Relaxed surfaces of Mg3Zn3Li8S10 (Pmm2)

Miller indices refer to the conventional cell with roughly a = 3.9 Å, b = 3.9 Å, c = 27.9 Å. A slab's termination, or an adsorbate's site, needn't be the most stable one. Unless it was free, the lattice is the bulk crystal's, which may come from another functional.

A (1 1 10) slab (48 Li, 18 Mg, 60 S and 18 Zn atoms), relaxed in r2SCAN with the first 48 atoms held:
144
Lattice="5.5833 0 0 -0.0019 39.5052 0 0 0 24.589" pbc="T T F"
S 0.001 3.684 11.111
Mg 4.188 5.683 11.135
Zn 4.188 1.78 11.182
S 0 7.734 11.21
Li 4.188 9.668 11.169
S -0.001 35.38 11.203
Mg 4.186 37.381 11.228
Li 1.396 9.778 11.279
S 0 11.728 11.253
Li 1.396 13.718 11.269
Li 4.188 13.741 11.292
S 0 15.731 11.306
Li 1.396 17.744 11.344
Li 4.187 17.721 11.321
Li 1.396 21.685 11.334
Zn 4.187 33.478 11.276
S -0.001 39.382 11.254
S 0 19.735 11.36
Li 4.187 21.795 11.444
S 0 23.729 11.403
Zn 4.187 29.682 11.43
S -0.001 31.58 11.353
Mg 4.187 25.78 11.478
S -0.001 27.78 11.503
S 2.792 1.711 13.086
Mg 1.396 3.711 13.11
Li 1.396 7.695 13.144
S 2.792 5.761 13.185
S 2.792 9.755 13.229
Li 4.188 11.746 13.244
S 2.791 33.407 13.178
Mg 1.395 35.408 13.204
S 2.791 37.409 13.229
Zn 1.395 39.312 13.157
Li 4.188 7.805 13.254
Li 1.396 11.769 13.267
S 2.792 13.759 13.282
Li 1.396 15.749 13.296
Li 4.188 15.772 13.319
S 2.792 17.762 13.335
Li 4.187 19.712 13.309
S 2.791 29.607 13.328
Zn 1.395 31.505 13.251
Li 1.396 19.822 13.419
S 2.791 21.757 13.379
Zn 1.395 27.709 13.405
Mg 1.396 23.807 13.454
S 2.791 25.807 13.478
S 5.575 7.557 7.115
S 0.122 3.75 7.203
S 5.554 39.208 7.216
S 5.354 11.777 7.269
Li 4.161 13.811 7.313
S 5.525 15.764 7.294
S 5.576 19.761 7.349
Li 1.448 25.605 7.301
S 0.057 35.381 7.347
Li 1.129 13.732 7.357
Li 1.241 17.753 7.376
Li 4.291 17.778 7.394
Li 4.309 21.751 7.403
S 0.019 23.749 7.415
S 0.283 27.67 7.4
S 0.174 31.651 7.449
Mg 4.457 9.595 7.541
Li 1.259 21.759 7.478
Mg 4.478 1.767 7.639
Zn 4.568 5.632 7.698
Li 4.501 25.847 7.726
Zn 4.544 37.29 7.813
Mg 4.629 29.621 7.882
Zn 4.58 33.493 7.966
S 2.779 5.622 9.142
Mg 1.384 7.64 9.105
Li 1.288 11.662 9.114
Zn 1.376 3.713 9.154
S 2.72 9.721 9.232
S 2.698 13.756 9.223
Mg 1.368 39.299 9.193
S 2.758 1.809 9.296
Li 4.093 11.843 9.301
Li 4.162 15.743 9.281
Li 1.336 15.76 9.269
S 2.773 17.746 9.274
Li 1.374 19.731 9.319
Li 4.2 19.756 9.339
S 2.793 21.736 9.331
Li 4.222 23.654 9.341
Zn 1.384 35.378 9.251
S 2.759 37.293 9.251
Li 1.386 23.798 9.445
S 2.859 25.682 9.386
Zn 1.407 31.58 9.408
S 2.791 33.49 9.395
Mg 1.458 27.686 9.515
S 2.845 29.7 9.515
Mg 4.252 1.797 15.073
Li 4.179 5.691 15.143
S 5.552 31.48 15.132
S 0.052 39.289 15.074
S 0.067 3.805 15.201
Li 1.43 5.834 15.248
Mg 4.169 33.494 15.239
S 0 35.489 15.193
Zn 4.199 37.404 15.182
S 0.001 7.754 15.257
Li 1.409 9.734 15.25
Li 4.167 9.759 15.27
S 5.565 11.745 15.315
Li 1.37 13.749 15.309
Li 4.128 13.732 15.32
Li 1.3 17.652 15.289
S 5.573 27.689 15.289
Zn 4.164 29.588 15.276
S 5.489 15.737 15.366
S 5.509 19.776 15.359
S 5.549 23.87 15.432
Zn 4.18 25.792 15.43
Li 4.079 17.833 15.475
Mg 4.163 21.852 15.484
Zn 1.789 35.485 16.635
Zn 1.777 27.674 16.721
Mg 1.836 39.364 16.707
Mg 1.684 31.515 16.794
Li 1.708 3.639 16.865
Zn 1.751 23.873 16.868
Mg 1.663 19.907 17.05
Li 4.05 7.73 17.109
S 2.964 37.333 17.141
S 3.073 1.814 17.187
S 2.811 5.739 17.174
Li 1.518 7.738 17.186
S 2.785 9.729 17.239
Li 1.499 11.714 17.196
Li 4.032 11.739 17.21
Li 3.919 15.763 17.23
S 2.922 29.543 17.231
S 2.785 33.558 17.224
Li 4.238 3.88 17.282
S 2.733 13.73 17.295
Li 1.369 15.684 17.278
S 2.561 17.722 17.32
S 2.845 25.788 17.33
S 2.766 21.956 17.47
